Relaxed surfaces of Cs2Hf4Lu4Ga4O21 (P3)

Miller indices refer to the conventional cell with roughly a = 5.7 Å, c = 20.2 Å. A slab's termination, or an adsorbate's site, needn't be the most stable one. Unless it was free, the lattice is the bulk crystal's, which may come from another functional.

A (0001) slab (4 Cs, 8 Ga, 8 Hf, 8 Lu and 42 O atoms), relaxed in r2SCAN with the first 44 atoms held:
70
Lattice="5.6718 0 0 0 9.8238 0 0 0 36.7507" pbc="T T F"
O 4.747 1.674 12.64
O 1.849 3.274 12.64
O 4.748 4.876 12.64
O 1.911 6.586 12.64
O 4.685 8.186 12.64
O 1.912 9.788 12.64
Cs 0 3.275 15.264
Cs 2.836 8.186 15.264
O 0.813 1.622 17.78
O 3.834 3.396 17.78
O 1.024 4.805 17.78
O 3.649 6.534 17.78
O 0.998 8.308 17.78
O 3.86 9.717 17.78
Lu 2.836 1.637 18.555
Lu 0 6.549 18.555
Hf 0 0 18.683
Hf 2.836 4.912 18.683
Lu 0 3.275 19.07
Lu 2.836 8.186 19.07
O 1.81 0.14 19.885
O 4.646 1.497 19.885
O 2.052 3.275 19.885
O 4.646 5.052 19.885
O 1.81 6.409 19.885
O 4.888 8.187 19.885
O 0 3.275 21.613
O 2.836 8.186 21.613
O 0 0 21.817
Ga 1.864 0.016 21.831
Ga 4.726 1.606 21.831
Ga 1.918 3.289 21.831
O 2.836 4.912 21.817
Ga 4.7 4.928 21.831
Ga 1.89 6.518 21.831
Ga 4.754 8.201 21.831
O 2.836 1.637 22.048
O 0 6.549 22.048
O 4.851 1.602 23.776
O 1.859 3.4 23.776
O 4.633 4.822 23.776
O 2.015 6.514 23.776
O 4.695 8.312 23.776
O 1.798 9.734 23.776
Cs 2.831 8.188 8.473
O 0.933 1.658 10.745
O 0.933 4.891 10.745
O 3.759 6.591 10.728
O 0.969 8.187 10.715
O 3.759 9.782 10.728
O 3.822 3.275 10.751
Ga 0.006 3.275 11.576
Hf 5.669 0.02 11.692
Hf 2.842 1.657 11.688
Hf 2.842 4.892 11.69
Hf 5.669 6.53 11.69
Ga 2.839 8.186 11.788
Lu 2.834 1.626 24.746
Lu 0.002 6.561 24.734
Lu 5.67 3.274 24.863
Hf 2.834 4.92 25.002
Hf 0.002 9.817 24.999
Lu 2.84 8.187 25.079
O 3.865 0.08 25.889
O 0.933 1.579 25.903
O 3.726 3.323 25.914
O 1.015 4.923 25.907
O 3.799 6.431 25.893
O 0.846 8.224 25.881
Cs 5.66 3.302 28.197

A (0001) slab (2 Cs, 4 Ga, 4 Hf, 4 Lu and 21 O atoms), relaxed in r2SCAN with the first 14 atoms held:
35
Lattice="5.6718 0 0 -2.8359 4.9119 0 0 0 34.0881" pbc="T T F"
O -0.925 1.674 12.64
O 1.849 3.274 12.64
O -0.924 4.876 12.64
Cs 0 3.275 15.264
O 0.813 1.622 17.78
O -1.838 3.396 17.78
O 1.024 4.805 17.78
Lu 2.836 1.637 18.555
Hf 0 0 18.683
Lu 0 3.275 19.07
O 1.81 0.14 19.885
O 4.646 1.497 19.885
O 2.052 3.275 19.885
O 0 3.275 21.613
Cs 0 3.275 8.39
O 0.932 1.66 10.729
O -1.864 3.275 10.729
O 0.932 4.889 10.729
Hf 0 0 11.703
Hf 2.836 1.637 11.7
Ga 0 3.275 11.797
O 0 0 21.812
Ga 1.869 0.002 21.873
Ga 4.736 1.618 21.873
Ga 1.903 3.292 21.873
O 2.836 1.637 22.045
O -0.796 1.645 23.783
O 1.809 3.4 23.783
O -1.013 4.778 23.783
Lu 2.836 1.637 24.721
Hf 0 0 25
Lu 0 3.275 25.17
O 3.865 0.101 25.852
O 0.991 1.514 25.852
O 3.652 3.297 25.852
